Relaxed surfaces of Pr3Th5As8 (R-3m)

Miller indices refer to the conventional cell with roughly a = 8.6 Å, c = 20.9 Å. A slab's termination, or an adsorbate's site, needn't be the most stable one. Unless it was free, the lattice is the bulk crystal's, which may come from another functional.

A (01-12) slab (16 As, 6 Pr and 10 Th atoms), relaxed in r2SCAN with the first 16 atoms held:
32
Lattice="8.5411 0 0 0 8.54 0 0 0 24.726" pbc="T T F"
As 2.151 2.117 10.833
As 6.391 2.117 10.833
Pr 0 4.268 10.855
Th 4.271 4.268 10.855
As 2.151 6.418 10.877
As 6.391 6.418 10.877
Th 0 8.538 10.855
Th 4.271 8.538 10.855
As 4.271 8.501 13.849
Pr 2.135 2.132 13.875
Pr 6.406 2.132 13.875
As 0 4.304 13.9
As 4.271 4.298 13.875
Th 2.135 6.402 13.875
Th 6.406 6.402 13.875
As 0 8.507 13.875
As 0 4.21 7.706
As 0 0.052 7.79
As 4.271 0.055 7.771
As 4.271 4.213 7.789
Th 2.128 2.14 7.971
Th 6.413 2.14 7.971
Pr 2.129 6.396 7.971
Pr 6.412 6.396 7.971
Th 0 0.009 16.735
Pr 4.271 0.008 16.749
Th 4.271 4.259 16.735
Th 0 4.257 16.751
As 2.11 2.159 17.016
As 6.431 2.159 17.016
As 2.11 6.378 16.965
As 6.431 6.378 16.965
